Relaxed surfaces of SbSc4Te3 (R-3m)

Miller indices refer to the conventional cell with roughly a = 4.1 Å, c = 40.7 Å. A slab's termination, or an adsorbate's site, needn't be the most stable one. Unless it was free, the lattice is the bulk crystal's, which may come from another functional.

A (01-18) slab (4 Sb, 16 Sc and 12 Te atoms), relaxed in r2SCAN+rVV10 with the first 16 atoms held:
32
Lattice="4.1473 0 0 0 16.5813 0 0 0 23.7972" pbc="T T F"
Sc 2.074 2.027 10.406
Te 0 4.136 10.431
Sb 0 8.283 10.433
Sc 2.074 10.284 10.382
Te 0 12.43 10.434
Te 0 16.573 10.433
Sc 2.074 6.282 10.483
Sc 2.074 14.539 10.46
Sc 0 8.209 13.314
Sc 0 16.533 13.338
Te 2.074 2.061 13.363
Sc 0 4.207 13.415
Sb 2.074 6.208 13.365
Te 2.074 10.355 13.366
Sc 0 12.464 13.391
Te 2.074 14.499 13.365
Te 2.074 2.068 7.265
Te 2.074 6.195 7.333
Sb 2.074 10.362 7.31
Te 2.074 14.507 7.344
Sc 0 0.034 7.699
Sc 0 4.107 7.69
Sc 0 8.366 7.675
Sc 0 12.328 7.659
Sc 2.074 2.162 16.138
Sc 2.074 6.125 16.122
Sc 2.074 10.383 16.107
Sc 2.074 14.457 16.098
Sb 0 4.129 16.487
Te 0 8.296 16.465
Te 0 12.422 16.532
Te 0 16.565 16.453

A (0 1 -1 11) slab (8 Sb, 32 Sc and 24 Te atoms), relaxed in r2SCAN+rVV10:
64
Lattice="4.1473 0 0 0 37.7698 0 0 0 25.197" pbc="T T F"
Te 0 14.857 7.303
Te 0 18.847 7.94
Te 2.074 37.487 7.935
Sc 2.074 16.697 8.022
Sc 0 35.457 8.238
Sb 2.074 3.88 8.463
Sb 0 22.908 8.595
Sc 0 1.845 8.652
Sc 2.074 20.892 8.747
Sc 0 5.715 9.322
Te 2.074 7.888 9.256
Te 0 26.894 9.296
Sc 2.074 24.734 9.434
Te 2.074 11.971 9.787
Te 0 30.99 9.784
Sc 0 9.904 9.883
Sc 2.074 28.906 9.934
Sc 0 14.058 10.058
Sc 2.074 33.097 10.159
Te 2.074 16.135 10.754
Sc 0 18.329 10.918
Te 0 35.05 10.942
Sc 2.074 37.161 10.958
Sb 0 1.35 11.392
Sc 2.074 3.369 11.378
Sb 2.074 20.271 11.462
Sc 0 22.304 11.501
Te 0 5.416 12.14
Te 2.074 24.365 12.23
Sc 2.074 7.502 12.32
Sc 0 26.474 12.345
Te 0 9.498 12.575
Te 2.074 28.472 12.622
Sc 2.074 11.496 12.852
Sc 0 30.468 12.877
Te 0 13.605 12.967
Te 2.074 32.554 13.057
Sc 2.074 15.666 13.696
Sb 0 17.699 13.735
Sc 0 34.601 13.819
Sb 2.074 36.62 13.805
Sc 0 0.809 14.239
Te 2.074 2.92 14.255
Sc 2.074 19.641 14.279
Te 0 21.835 14.443
Sc 0 4.873 15.038
Sc 2.074 23.912 15.139
Sc 0 9.063 15.263
Sc 2.074 28.065 15.314
Te 2.074 6.98 15.413
Te 0 25.999 15.41
Sc 0 13.236 15.763
Te 2.074 11.076 15.901
Te 0 30.082 15.941
Sc 2.074 32.255 15.875
Sc 0 17.078 16.45
Sc 2.074 36.125 16.545
Sb 2.074 15.062 16.602
Sb 0 34.09 16.734
Sc 2.074 2.513 16.959
Sc 0 21.273 17.175
Te 0 0.482 17.262
Te 2.074 19.123 17.257
Te 2.074 23.113 17.894

A (01-15) slab (8 Sb, 32 Sc and 24 Te atoms), relaxed in r2SCAN+rVV10 with the first 22 atoms held:
64
Lattice="8.2946 0 0 2.0736 14.8 0 0 0 28.0391" pbc="T T F"
Sc 4.147 1.779 11.986
Sc 8.295 1.779 11.986
Te 4.147 14.507 12.379
Te 8.295 14.507 12.379
Sc 2.074 12.393 12.753
Sc 6.221 12.393 12.753
Sb 4.147 10.442 13.199
Sb 8.295 10.442 13.199
Sc 2.074 8.491 13.645
Sc 6.221 8.491 13.645
Te 4.147 6.377 14.02
Te 8.295 6.377 14.02
Sc 2.074 4.304 14.412
Sc 6.221 4.304 14.412
Te 4.147 2.316 14.842
Te 8.295 2.316 14.842
Sc 2.074 0.327 15.271
Sc 6.221 0.327 15.271
Te 2.074 13.054 15.664
Te 6.221 13.054 15.664
Sc 4.147 10.94 16.038
Sc 8.295 10.94 16.038
Te 8.292 8.988 7.344
Te 8.293 4.597 7.687
Te 4.147 5.315 7.737
Sc 1.643 6.834 8.175
Sc 6.649 6.834 8.174
Te 4.143 1.074 8.935
Sc 2.269 3.293 8.902
Sc 6.023 3.289 8.9
Te 8.299 1.146 9.032
Sb 2.068 11.886 9.734
Sb 6.228 11.918 9.74
Sc 4.117 13.882 9.676
Sc 8.325 13.898 9.672
Sc 8.283 9.916 10.195
Sc 4.16 10.082 10.46
Sc 8.297 5.698 10.616
Sc 4.144 5.625 10.686
Te 6.157 7.844 10.773
Te 2.137 7.851 10.771
Te 2.051 3.813 11.63
Te 6.242 3.814 11.628
Sb 2.079 8.991 16.424
Sb 6.216 8.989 16.424
Sc 4.146 7.047 17.019
Sc 8.297 7.091 17.04
Te 2.037 4.919 17.236
Te 6.259 4.931 17.231
Sc 8.277 2.794 17.548
Sc 4.163 2.963 17.855
Te 2.068 0.92 18.312
Te 6.223 0.88 18.305
Sc 2.116 13.628 18.347
Sc 6.177 13.651 18.343
Sc 1.941 9.527 19.147
Sc 6.356 9.526 19.148
Te 4.15 11.654 19.067
Te 8.293 11.733 19.102
Sc 2.342 5.83 19.886
Sc 5.956 5.831 19.886
Sb 8.296 7.522 20.04
Sb 4.148 7.916 19.979
Te 4.151 3.752 20.68

A (01-15) slab (12 Sb, 48 Sc and 36 Te atoms), relaxed in r2SCAN+rVV10 with the first 22 atoms held:
96
Lattice="8.2946 0 0 2.0736 14.8 0 0 0 34.6086" pbc="T T F"
Sc 2.074 0.327 15.271
Sc 6.221 0.327 15.271
Te 2.074 13.054 15.664
Te 6.221 13.054 15.664
Sc 4.147 10.94 16.038
Sc 8.295 10.94 16.038
Sb 2.074 8.989 16.484
Sb 6.221 8.989 16.484
Sc 4.147 7.038 16.93
Sc 8.295 7.038 16.93
Te 2.074 4.924 17.304
Te 6.221 4.924 17.304
Sc 4.147 2.852 17.697
Sc 8.295 2.852 17.697
Te 2.074 0.863 18.126
Te 6.221 0.863 18.126
Sc 2.074 13.674 18.556
Sc 6.221 13.674 18.556
Te 4.147 11.601 18.948
Te 8.295 11.601 18.948
Sc 2.074 9.488 19.323
Sc 6.221 9.488 19.323
Te 8.296 8.892 7.319
Te 8.293 4.527 7.725
Te 4.15 5.204 7.766
Sc 1.649 6.76 8.2
Sc 6.649 6.763 8.199
Te 4.142 0.952 8.617
Te 8.301 1.01 8.786
Sc 2.228 3.13 8.942
Sc 6.068 3.121 8.942
Sb 2.069 11.869 9.703
Sb 6.226 11.877 9.687
Sc 4.14 13.892 9.703
Sc 8.302 13.91 9.693
Sc 8.289 9.88 10.14
Sc 4.155 10.082 10.491
Sc 8.3 5.611 10.624
Sc 4.142 5.515 10.691
Te 2.153 7.802 10.779
Te 6.144 7.798 10.781
Sc 4.15 1.729 11.501
Sc 8.291 1.667 11.633
Te 2.037 3.756 11.687
Te 6.258 3.762 11.684
Te 4.171 14.541 12.443
Te 8.27 14.539 12.44
Sc 2.064 12.399 12.649
Sc 6.23 12.379 12.644
Sb 8.3 10.426 13.105
Sb 4.142 10.461 13.244
Sc 2.061 8.478 13.663
Sc 6.234 8.488 13.662
Te 8.293 6.348 13.946
Te 4.149 6.363 13.959
Sc 2.083 4.337 14.528
Sc 6.211 4.333 14.528
Te 4.147 2.296 14.737
Te 8.295 2.301 14.76
Sb 4.146 7.549 19.811
Sb 8.296 7.544 19.81
Sc 2.08 5.578 20.169
Sc 6.214 5.576 20.167
Te 4.145 3.475 20.634
Te 8.299 3.478 20.621
Sc 2.068 1.397 20.975
Sc 6.229 1.417 20.976
Te 6.232 14.178 21.323
Te 2.066 14.178 21.507
Te 6.208 10.12 22.124
Te 2.086 10.187 22.136
Sc 8.235 12.237 22.173
Sc 4.208 12.259 22.158
Sc 8.306 8.113 22.729
Sc 4.136 8.069 22.757
Sb 2.053 6.087 22.973
Sb 6.243 6.103 22.965
Sc 4.161 4.24 23.676
Sc 8.282 4.16 23.66
Te 2.146 2.003 23.818
Te 6.148 1.984 23.827
Sc 6.195 14.542 24.059
Sc 0.02 0.055 24.481
Sc 6.263 10.814 24.822
Sc 2.022 10.775 24.862
Te 4.123 12.805 25.092
Te 8.306 12.856 25.098
Sc 2.217 6.672 25.696
Sc 6.081 6.663 25.692
Te 8.282 8.809 25.66
Te 4.155 8.883 25.699
Sc 1.768 3.001 26.442
Sc 6.532 3.003 26.441
Sb 4.148 4.649 26.626
Sb 8.299 5.113 26.593
Te 8.301 0.929 27.299

A (0 1 -1 11) slab (4 Sb, 16 Sc and 12 Te atoms), relaxed in r2SCAN+rVV10 with the first 12 atoms held:
32
Lattice="4.1473 0 0 2.0736 18.8849 0 0 0 24.8125" pbc="T T F"
Te 4.147 4.533 10.666
Sc 2.074 6.547 10.956
Te 4.147 8.627 11.309
Sc 2.074 10.739 11.693
Sb 4.147 12.723 11.954
Sc 2.074 14.708 12.214
Te 4.147 16.82 12.598
Sc 4.147 0.014 12.951
Te 2.074 2.028 13.241
Sc 4.147 4.043 13.53
Te 2.074 6.122 13.883
Sc 4.147 8.234 14.267
Te 2.074 3.097 7.413
Sc 4.147 4.978 7.949
Te 2.074 7.146 7.902
Sc 4.147 9.126 8.619
Te 2.074 11.195 8.574
Sc 4.147 13.274 9.248
Sb 2.074 15.27 9.192
Te 4.147 0.403 9.938
Sc 4.147 17.148 9.851
Sc 2.074 2.461 10.274
Sb 2.074 10.264 14.513
Sc 4.147 12.289 14.713
Sc 4.147 16.38 15.298
Te 2.074 14.305 15.363
Sc 2.074 1.531 15.934
Te 2.074 18.338 16.044
Te 4.147 3.495 16.625
Sc 2.074 5.597 16.599
Sc 2.074 9.355 17.107
Sb 4.147 7.501 17.301

A (01-15) slab (8 Sb, 32 Sc and 24 Te atoms), relaxed in r2SCAN+rVV10 with the first 22 atoms held:
64
Lattice="8.2946 0 0 2.0736 14.8 0 0 0 28.0391" pbc="T T F"
Sc 4.147 10.94 11.931
Sc 8.295 10.94 11.931
Sb 2.074 8.989 12.377
Sb 6.221 8.989 12.377
Sc 4.147 7.038 12.823
Sc 8.295 7.038 12.823
Te 2.074 4.924 13.198
Te 6.221 4.924 13.198
Sc 4.147 2.852 13.59
Sc 8.295 2.852 13.59
Te 2.074 0.863 14.02
Te 6.221 0.863 14.02
Sc 2.074 13.674 14.449
Sc 6.221 13.674 14.449
Te 4.147 11.601 14.842
Te 8.295 11.601 14.842
Sc 2.074 9.488 15.216
Sc 6.221 9.488 15.216
Sb 4.147 7.536 15.662
Sb 8.295 7.536 15.662
Sc 2.074 5.585 16.108
Sc 6.221 5.585 16.108
Te 6.219 3.46 7.284
Te 8.292 13.913 7.783
Te 4.148 14.517 7.961
Sc 4.56 1.327 8.196
Sc 7.879 1.325 8.196
Sb 4.143 10.336 8.915
Sc 2.179 12.39 8.929
Sc 6.116 12.381 8.928
Sb 8.3 10.403 8.973
Sc 2.041 8.513 9.654
Sc 6.255 8.527 9.651
Te 8.278 6.346 9.779
Te 4.167 6.369 9.782
Sc 6.209 4.209 10.09
Sc 2.087 4.492 10.479
Sc 6.225 0.241 10.725
Te 4.077 2.323 10.775
Te 8.365 2.335 10.77
Sc 2.068 0.168 10.919
Te 2.047 13.065 11.649
Te 6.247 13.068 11.647
Te 4.121 3.458 16.392
Te 8.322 3.46 16.39
Sc 6.226 1.558 17.12
Sc 2.07 1.485 17.314
Te 2.003 14.191 17.269
Te 6.291 14.203 17.264
Sc 8.281 12.033 17.56
Sc 4.159 12.316 17.949
Te 2.09 10.179 18.26
Te 6.201 10.157 18.257
Sc 4.114 7.998 18.388
Sc 8.327 8.012 18.386
Sc 4.252 4.145 19.111
Sc 8.189 4.135 19.11
Sb 2.069 6.122 19.066
Sb 6.225 6.19 19.124
Sc 0.416 0.401 19.843
Sc 3.734 0.398 19.843
Te 6.221 2.008 20.078
Te 2.076 2.612 20.256
Te 4.149 13.065 20.755

A (01-15) slab (12 Sb, 48 Sc and 36 Te atoms), relaxed in r2SCAN+rVV10 with the first 22 atoms held:
96
Lattice="8.2946 0 0 2.0736 14.8 0 0 0 34.6086" pbc="T T F"
Sc 2.074 9.488 15.216
Sc 6.221 9.488 15.216
Sb 4.147 7.536 15.662
Sb 8.295 7.536 15.662
Sc 2.074 5.585 16.108
Sc 6.221 5.585 16.108
Te 4.147 3.471 16.482
Te 8.295 3.471 16.482
Sc 2.074 1.399 16.875
Sc 6.221 1.399 16.875
Te 2.074 14.21 17.304
Te 6.221 14.21 17.304
Sc 4.147 12.221 17.734
Sc 8.295 12.221 17.734
Te 2.074 10.149 18.126
Te 6.221 10.149 18.126
Sc 4.147 8.035 18.501
Sc 8.295 8.035 18.501
Sb 2.074 6.084 18.947
Sb 6.221 6.084 18.947
Sc 4.147 4.133 19.393
Sc 8.295 4.133 19.393
Te 6.219 3.42 7.25
Te 8.291 13.879 7.763
Te 4.147 14.511 7.848
Sc 4.56 1.296 8.194
Sc 7.878 1.294 8.193
Sb 4.141 10.29 8.794
Sb 8.3 10.366 8.883
Sc 2.19 12.371 8.928
Sc 6.103 12.359 8.925
Sc 2.043 8.506 9.67
Sc 6.251 8.522 9.671
Te 4.17 6.341 9.764
Te 8.274 6.324 9.762
Sc 6.21 4.144 10.046
Sc 2.085 4.519 10.569
Sc 6.225 0.181 10.671
Sc 2.066 0.053 10.768
Te 4.049 2.299 10.789
Te 8.391 2.31 10.784
Sc 4.149 10.939 11.72
Te 2.034 13.048 11.682
Te 6.257 13.052 11.678
Sc 8.29 10.899 11.774
Sb 2.088 8.995 12.417
Sb 6.206 8.995 12.42
Sc 4.149 6.992 12.745
Sc 8.293 7.012 12.745
Te 6.227 4.897 13.107
Te 2.066 4.966 13.302
Sc 4.127 2.898 13.639
Sc 8.315 2.879 13.639
Te 2.077 0.834 13.925
Te 6.217 0.838 13.913
Sc 2.081 13.656 14.552
Sc 6.213 13.65 14.552
Te 4.146 11.577 14.795
Te 8.296 11.579 14.814
Te 2.075 2.043 19.813
Te 6.22 2.041 19.795
Sc 2.081 14.77 20.057
Sc 6.213 14.764 20.056
Te 4.144 12.786 20.683
Te 8.298 12.782 20.695
Sc 2.094 10.722 20.97
Sc 6.2 10.741 20.969
Te 4.155 8.655 21.307
Te 8.288 8.723 21.502
Sc 2.072 6.629 21.864
Sc 6.223 6.608 21.864
Sb 4.133 4.625 22.191
Sb 8.31 4.625 22.189
Sc 6.225 2.721 22.835
Te 4.187 0.572 22.927
Te 8.259 0.568 22.931
Sc 2.072 2.681 22.889
Te 2.172 11.321 23.819
Te 6.125 11.31 23.825
Sc 4.155 13.568 23.841
Sc 8.291 13.439 23.938
Sc 4.136 9.101 24.04
Sc 8.306 9.476 24.563
Te 2.051 7.279 24.844
Te 6.242 7.296 24.847
Sc 4.178 5.114 24.939
Sc 8.265 5.098 24.937
Sc 4.031 1.249 25.681
Sc 8.412 1.261 25.683
Sb 6.215 3.254 25.725
Sb 2.08 3.33 25.814
Sc 6.637 12.327 26.415
Sc 9.955 12.324 26.415
Te 4.147 13.909 26.761
Te 8.299 14.541 26.846
Te 8.297 10.2 27.359
